Relaxed surfaces of ThCu2As2 (P-3m1)

Miller indices refer to the conventional cell with roughly a = 4.1 Å, c = 6.6 Å. A slab's termination, or an adsorbate's site, needn't be the most stable one. Unless it was free, the lattice is the bulk crystal's, which may come from another functional.

A (0001) slab (4 As, 4 Cu and 2 Th atoms), relaxed in r2SCAN:
10
Lattice="4.15 0 0 -2.075 3.594 0 0 0 26.975" pbc="T T F"
Cu 0 2.396 8.136
As 2.075 1.198 8.335
Th 0 0 10.163
As 0 2.396 11.944
Cu 2.075 1.198 12.527
Cu 0 2.396 14.448
As 2.075 1.198 15.031
Th 0 0 16.812
As 0 2.396 18.64
Cu 2.075 1.198 18.839

A (01-11) slab (10 As, 10 Cu and 5 Th atoms), relaxed in r2SCAN:
25
Lattice="4.15 0 0 -2.075 7.5488 0 0 0 30.2305" pbc="T T F"
As 0 5.46 8.553
Cu 2.075 4.352 8.76
As 2.075 1.992 8.948
Th 2.075 7.454 8.9
Cu 0 3.148 9.747
Cu 0 6.056 10.987
As 2.075 7.139 11.78
Th 2.075 1.734 11.943
As 0 3.837 12.154
Cu 2.075 4.916 12.935
Cu 0 0.217 14.169
As 2.075 1.3 14.909
Th 0 3.422 15.115
As 2.075 5.545 15.322
Cu 0 6.628 16.062
Cu 2.075 1.929 17.295
As 0 3.008 18.076
Th 2.075 5.11 18.287
As 0 7.254 18.45
Cu 0 0.789 19.244
Cu 0 3.696 20.484
As 2.075 4.853 21.282
Th 0 6.939 21.33
Cu 2.075 2.492 21.47
As 0 1.384 21.677

A (01-13) slab (12 As, 12 Cu and 6 Th atoms), relaxed in r2SCAN:
30
Lattice="4.15 0 0 -2.075 12.6617 0 0 0 26.8038" pbc="T T F"
As 2.075 1.92 7.79
Cu 0 3.083 8.216
Th 0 0.031 8.722
As 0 10.755 9.406
As 0 5.043 9.646
Cu 2.075 6.148 10.101
Cu 2.075 9.92 10.137
Th 2.075 3.068 10.558
Cu 0 12.421 11.261
As 0 1.097 11.442
As 2.075 8.04 11.579
Cu 0 9.452 11.654
Th 0 6.09 12.493
Cu 0 2.83 13.211
As 2.075 4.142 13.356
As 0 11.16 13.448
Cu 2.075 12.472 13.592
Th 2.075 9.212 14.311
Cu 2.075 5.851 15.15
As 0 7.262 15.225
As 0 1.543 15.362
Cu 2.075 2.881 15.543
Th 0 12.234 16.246
Cu 0 5.382 16.667
Cu 0 9.155 16.703
As 2.075 10.259 17.158
As 2.075 4.547 17.398
Th 0 2.609 18.082
Cu 2.075 12.219 18.588
As 2.075 0.72 19.014

A (01-12) slab (12 As, 12 Cu and 6 Th atoms), relaxed in r2SCAN:
30
Lattice="4.15 0 0 0 9.7844 0 0 0 28.7905" pbc="T T F"
As 2.075 2.05 7.791
Th 0 0.018 8.343
Cu 0 3.095 8.416
As 2.075 7.776 8.648
Cu 0 6.821 9.201
As 0 4.696 10.237
Cu 2.075 6.055 10.593
Th 2.075 2.629 10.743
Cu 2.075 9.048 10.795
As 0 0.542 11.221
As 2.075 7.376 12.689
Cu 0 8.638 13.085
Th 0 5.291 13.163
Cu 0 1.919 13.292
As 2.075 3.199 13.665
As 0 0.218 15.125
Cu 2.075 1.498 15.499
Th 2.075 7.911 15.627
Cu 2.075 4.563 15.706
As 0 5.825 16.101
As 2.075 2.875 17.569
Th 0 0.788 18.047
Cu 0 4.153 17.995
Cu 0 7.146 18.198
As 2.075 8.505 18.553
Cu 2.075 6.38 19.59
As 0 5.425 20.142
Cu 2.075 0.322 20.374
Th 2.075 3.399 20.447
As 0 1.367 20.999
